Relaxed structures: Fm-3m LaS(100) on Immm V3B4(110)

5 cells of LaS(100) on 3 of V3B4(110), with [031] along [3-3-1]; the film is strained by +0.2% and −3.1% in the plane and +0.7% along its normal. The learned potential PET-MAD placed the film on the substrate, for up to three pairs of terminations. DFT then relaxed up to 6 Å on each side of the interface, with the rest of the substrate held and the rest of the film rigid, and the same atoms of each slab alone.

The interface (60 B, 20 La, 20 S and 45 V atoms), relaxed in r2SCAN+rVV10:
145
Lattice="6.3525 6.574 0 -6.3525 6.574 0 0 0 34.56" pbc="T T F"
B -0.211 0.826 6.766
B -2.329 5.748 6.768
B 1.906 5.748 6.768
B -2.329 7.4 6.766
B 1.906 7.4 6.766
B -0.211 12.322 6.768
V -4.518 6.574 6.9
V -0.283 6.574 6.9
V 3.952 6.574 6.9
B -1.292 1.824 7.647
B -3.411 4.751 7.648
B 0.824 4.751 7.648
B -3.41 8.398 7.647
B 0.825 8.398 7.647
B -1.294 11.325 7.648
V 0.82 2.446 7.827
V -1.298 4.129 7.828
V 2.937 4.129 7.828
V -1.298 9.02 7.827
V 2.937 9.02 7.827
V 0.819 10.703 7.828
B -4.402 7.445 8.849
B -0.167 7.445 8.849
B 4.068 7.445 8.849
B -4.402 5.703 8.85
B -0.167 5.703 8.85
B 4.068 5.703 8.85
V -2.303 6.572 8.894
V 1.932 6.572 8.894
V 6.167 6.572 8.894
B 0.904 1.796 9.899
V -1.21 2.473 9.887
V -3.327 4.101 9.887
V 0.908 4.101 9.887
B -1.213 4.778 9.899
B 3.022 4.778 9.899
B -1.214 8.37 9.899
B 3.021 8.37 9.899
V -3.327 9.047 9.887
V 0.908 9.047 9.887
V -1.209 10.675 9.887
B 0.904 11.352 9.899
B -0.126 0.861 10.962
B -2.243 5.713 10.963
B 1.992 5.713 10.963
V -4.359 6.574 10.97
V -0.124 6.574 10.97
V 4.111 6.574 10.97
B -2.244 7.435 10.962
B 1.991 7.435 10.962
B -0.126 12.287 10.963
B -1.161 1.798 12.004
V 0.963 2.468 12.01
V -1.156 4.106 12.005
V 3.077 4.105 12.007
B -3.286 4.779 12.007
B 0.955 4.776 12.01
B -3.279 8.371 12.013
B 0.957 8.374 12.008
V -1.155 9.041 12.012
V 3.08 9.043 12.002
V 0.957 10.679 12.015
B -1.161 11.348 12.012
B -4.317 5.709 13.091
B -0.074 5.711 13.088
B 4.161 5.714 13.075
V -2.188 6.568 13.08
V 2.042 6.578 13.081
V 6.283 6.574 13.089
B -4.31 7.435 13.086
B -0.067 7.434 13.084
B 4.16 7.441 13.076
V -1.091 2.485 14.099
V -3.243 4.088 14.104
V 1.004 4.093 14.113
B -1.13 4.789 14.133
B 3.103 4.799 14.12
B -1.124 8.347 14.119
B 3.109 8.355 14.13
V -3.231 9.043 14.125
V 1.015 9.052 14.117
V -1.103 10.678 14.128
B 1.006 1.788 14.154
B 0.982 11.363 14.169
V -4.262 6.575 15.144
V 4.21 6.585 15.125
V -0.014 6.566 15.17
B -0.002 0.857 15.307
B -2.139 5.712 15.317
B 2.092 5.73 15.312
B -2.131 7.414 15.308
B 2.116 7.437 15.349
B -0.04 12.297 15.345
B -1.105 1.854 16.109
V 3.171 4.092 16.13
B -3.281 4.728 16.109
V -1.036 9.054 16.12
V -1.079 4.04 16.198
B 1.001 4.708 16.194
B 1.033 8.449 16.209
V 3.209 9.107 16.184
V 1.126 2.477 16.281
B -3.152 8.416 16.252
V 1.01 10.669 16.298
B -1.165 11.33 16.252
La 5.556 7.062 18.245
La -3.215 6.075 18.295
S -2.05 3.301 18.735
La 1.708 8.491 18.841
La -2.054 9.896 18.824
S 1.6 1.993 18.897
La 0.526 4.673 18.852
S 0.667 11.177 18.868
S 3.056 5.957 19.075
S -0.82 7.26 19.136
La -2.043 3.304 21.729
S -3.314 5.937 21.737
S 5.577 7.245 21.74
La 1.753 1.983 21.819
S 0.486 4.614 21.846
S 1.779 8.573 21.837
S -2.046 9.882 21.826
La 0.51 11.199 21.813
La 3.037 5.927 21.893
La -0.772 7.262 21.917
S 1.766 1.992 24.784
S -2.045 3.307 24.784
La 0.496 4.623 24.79
La -3.315 5.938 24.79
S 3.037 5.937 24.784
S -0.775 7.252 24.784
La 5.578 7.252 24.79
La 1.767 8.567 24.79
La -2.045 9.882 24.79
S 0.496 11.196 24.784
La 1.768 1.994 27.606
La -2.044 3.309 27.606
La 3.038 5.939 27.606
La -0.773 7.253 27.606
La 0.497 11.198 27.606
S 0.499 4.622 27.86
S -3.313 5.937 27.86
S 5.581 7.252 27.86
S 1.769 8.567 27.86
S -2.042 9.882 27.86

The strained slab of Fm-3m LaS(100) alone (20 La and 20 S atoms), relaxed in r2SCAN+rVV10:
40
Lattice="6.3525 6.574 0 -6.3525 6.574 0 0 0 22.4" pbc="T T F"
S 1.771 1.984 6.633
S -2.041 3.299 6.633
S 3.042 5.928 6.634
S -0.77 7.243 6.634
S 0.5 11.188 6.633
La 0.501 4.613 6.894
La -3.311 5.928 6.894
La 5.583 7.243 6.894
La 1.771 8.558 6.894
La -2.041 9.873 6.894
La 1.771 1.983 9.664
La -2.041 3.297 9.664
S 0.5 4.612 9.744
S -3.311 5.927 9.744
La 3.041 5.927 9.665
La -0.77 7.242 9.665
S 5.582 7.242 9.744
S 1.771 8.557 9.744
S -2.041 9.871 9.744
La 0.5 11.186 9.664
S 1.77 1.98 12.66
S -2.041 3.295 12.66
La 0.501 4.61 12.666
La -3.311 5.925 12.666
S 3.041 5.925 12.66
S -0.771 7.239 12.66
La 5.583 7.24 12.666
La 1.771 8.555 12.666
La -2.04 9.87 12.666
S 0.5 11.184 12.66
La 1.772 1.982 15.482
La -2.039 3.296 15.482
La 3.043 5.926 15.482
La -0.769 7.241 15.482
La 0.502 11.185 15.482
S 0.503 4.61 15.736
S -3.308 5.925 15.736
S 5.585 7.24 15.736
S 1.774 8.554 15.736
S -2.038 9.869 15.736

The interface (60 B, 20 La, 20 S and 45 V atoms), relaxed in r2SCAN+rVV10:
145
Lattice="6.3525 6.574 0 -6.3525 6.574 0 0 0 34.56" pbc="T T F"
B -1.243 1.861 6.777
B -3.36 4.718 6.776
B 0.875 4.718 6.776
B -3.36 8.435 6.777
B 0.875 8.435 6.777
B -1.242 11.292 6.776
V 0.823 2.511 6.861
V -1.296 4.068 6.859
V 2.939 4.068 6.859
V -1.295 9.085 6.861
V 2.94 9.085 6.861
V 0.822 10.642 6.859
B -4.43 5.721 7.669
B -0.195 5.721 7.669
B 4.04 5.722 7.669
B -4.429 7.428 7.667
B -0.194 7.428 7.667
B 4.041 7.428 7.667
V -2.327 6.574 7.859
V 1.908 6.574 7.859
V 6.143 6.574 7.859
B 0.916 1.77 8.87
V -1.216 2.48 8.893
V -3.334 4.094 8.891
V 0.901 4.094 8.891
B -1.202 4.804 8.869
B 3.033 4.804 8.869
B -1.201 8.344 8.87
B 3.034 8.344 8.87
V -3.333 9.054 8.893
V 0.902 9.054 8.893
V -1.216 10.668 8.891
B 0.916 11.378 8.869
B -0.138 0.859 9.918
B -2.255 5.715 9.918
B 1.98 5.715 9.918
V -4.369 6.574 9.921
V -0.134 6.574 9.921
V 4.101 6.574 9.921
B -2.256 7.433 9.918
B 1.979 7.433 9.918
B -0.138 12.289 9.918
B -1.164 1.796 10.985
V 0.952 2.471 10.986
V -1.166 4.103 10.986
V 3.069 4.103 10.986
B -3.282 4.778 10.985
B 0.953 4.778 10.985
B -3.282 8.37 10.985
B 0.953 8.37 10.985
V -1.166 9.045 10.986
V 3.069 9.045 10.986
V 0.951 10.677 10.986
B -1.165 11.352 10.985
B -4.317 5.711 12.031
B -0.084 5.714 12.026
B 4.15 5.714 12.027
V -2.199 6.571 12.039
V 2.036 6.577 12.039
V 6.273 6.572 12.031
B -4.318 7.431 12.03
B -0.083 7.435 12.033
B 4.147 7.436 12.032
B 0.994 1.788 13.091
V -1.121 2.465 13.106
V -3.238 4.11 13.11
V 0.995 4.111 13.107
B -1.124 4.791 13.093
B 3.109 4.789 13.086
B -1.117 8.356 13.105
B 3.117 8.362 13.113
V -3.237 9.03 13.117
V 1.008 9.03 13.12
V -1.115 10.683 13.099
B 1.003 11.351 13.097
B -0.053 0.862 14.138
V -4.247 6.578 14.131
V -0.031 6.568 14.131
V 4.196 6.566 14.119
B -0.048 12.275 14.136
B -2.168 5.707 14.173
B 2.06 5.704 14.168
B -2.168 7.441 14.179
B 2.074 7.44 14.188
V -1.061 4.108 15.132
V 3.184 4.119 15.103
V 1.053 2.432 15.162
V -1.049 9.022 15.162
V 3.182 9.015 15.207
V 1.062 10.7 15.169
B -1.043 1.828 15.383
B -3.15 4.727 15.369
B 1.073 4.678 15.413
B -3.164 8.428 15.383
B 1.088 8.422 15.405
B -1.039 11.293 15.356
V 0.022 13.124 16.08
B -4.251 5.738 16.195
B -0.054 5.719 16.166
B 4.239 5.693 16.233
V 2.145 6.495 16.2
V -2.097 6.615 16.203
B -0.003 7.373 16.169
B 4.237 7.355 16.186
B -4.256 7.417 16.261
La -3.146 9.775 17.942
La 0.695 8.663 18.348
La -0.551 4.589 18.567
La -4.453 5.967 18.808
S 1.968 5.963 18.793
S -1.859 7.208 18.816
La 4.503 7.253 18.796
S -3.124 3.339 18.994
S -0.701 11.126 19.007
S 0.731 2.084 19.075
S -0.598 4.64 21.712
S 0.679 8.551 21.681
S -4.406 5.936 21.803
La 1.957 5.934 21.76
S 4.496 7.245 21.799
La -1.873 7.264 21.767
S -3.137 9.885 21.763
La -0.595 11.178 21.826
La 0.679 2.005 21.87
La -3.134 3.303 21.851
S 0.678 1.992 24.751
S -3.133 3.307 24.751
La -0.592 4.622 24.757
La -4.403 5.937 24.757
S 1.949 5.937 24.751
S -1.863 7.252 24.751
La 4.49 7.252 24.757
La 0.679 8.567 24.757
La -3.133 9.882 24.757
S -0.592 11.196 24.751
La 0.68 1.994 27.574
La -3.132 3.309 27.574
La 1.95 5.938 27.574
La -1.861 7.253 27.574
La -0.59 11.197 27.574
S -0.589 4.622 27.828
S -4.401 5.937 27.828
S 4.493 7.252 27.828
S 0.681 8.566 27.828
S -3.13 9.881 27.828

The slab of Immm V3B4(110) alone (60 B and 45 V atoms), relaxed in r2SCAN+rVV10:
105
Lattice="6.3525 6.574 0 -6.3525 6.574 0 0 0 23.04" pbc="T T F"
B -1.243 1.861 6.795
B -3.36 4.718 6.794
B 0.875 4.718 6.794
B -3.36 8.435 6.795
B 0.875 8.435 6.795
B -1.242 11.292 6.794
V 0.823 2.511 6.879
V -1.296 4.068 6.877
V 2.939 4.068 6.877
V -1.295 9.085 6.879
V 2.94 9.085 6.879
V 0.822 10.642 6.877
B -4.43 5.721 7.687
B -0.195 5.721 7.687
B 4.04 5.722 7.687
B -4.429 7.428 7.685
B -0.194 7.428 7.685
B 4.041 7.428 7.685
V -2.327 6.574 7.878
V 1.908 6.574 7.878
V 6.143 6.574 7.878
B 0.916 1.77 8.888
V -1.216 2.48 8.912
V -3.334 4.094 8.91
V 0.901 4.094 8.91
B -1.202 4.804 8.888
B 3.033 4.804 8.888
B -1.201 8.344 8.888
B 3.034 8.344 8.888
V -3.333 9.054 8.912
V 0.902 9.054 8.912
V -1.216 10.668 8.91
B 0.916 11.378 8.888
B -0.138 0.859 9.937
B -2.255 5.715 9.937
B 1.98 5.715 9.937
V -4.369 6.574 9.939
V -0.134 6.574 9.939
V 4.101 6.574 9.939
B -2.256 7.433 9.937
B 1.979 7.433 9.937
B -0.138 12.289 9.937
B -1.164 1.796 11.003
V 0.952 2.471 11.004
V -1.166 4.103 11.004
V 3.069 4.103 11.004
B -3.282 4.778 11.003
B 0.953 4.778 11.003
B -3.282 8.37 11.003
B 0.953 8.37 11.003
V -1.166 9.045 11.004
V 3.069 9.045 11.004
V 0.951 10.677 11.004
B -1.165 11.352 11.003
B -4.319 5.713 12.047
B -0.084 5.713 12.047
B 4.151 5.713 12.047
B -4.319 7.435 12.047
B -0.084 7.435 12.047
B 4.151 7.435 12.047
V -2.194 6.574 12.054
V 2.041 6.574 12.054
V 6.276 6.574 12.054
B 0.998 1.789 13.113
V -1.116 2.465 13.131
V -3.234 4.11 13.131
V 1.001 4.11 13.131
B -1.119 4.785 13.113
B 3.116 4.785 13.113
B -1.119 8.363 13.113
B 3.116 8.363 13.113
V -3.234 9.039 13.131
V 1.001 9.039 13.131
V -1.116 10.684 13.131
B 0.998 11.359 13.113
V -4.266 6.574 14.125
V -0.031 6.574 14.125
V 4.204 6.574 14.125
B -0.049 0.873 14.176
B -2.166 5.702 14.176
B 2.069 5.702 14.176
B -2.166 7.447 14.176
B 2.069 7.447 14.176
B -0.049 12.276 14.176
V 1.061 2.446 15.193
V -1.056 4.128 15.194
V 3.179 4.128 15.194
V -1.056 9.02 15.193
V 3.179 9.02 15.193
V 1.061 10.702 15.194
B -1.048 1.841 15.405
B -3.165 4.734 15.405
B 1.07 4.734 15.405
B -3.165 8.415 15.405
B 1.07 8.415 15.405
B -1.048 11.308 15.405
V -6.296 6.574 16.115
V -2.061 6.574 16.115
V 2.174 6.574 16.115
B -4.245 5.748 16.261
B -0.01 5.748 16.261
B 4.225 5.748 16.261
B -4.245 7.4 16.26
B -0.01 7.4 16.26
B 4.225 7.4 16.26
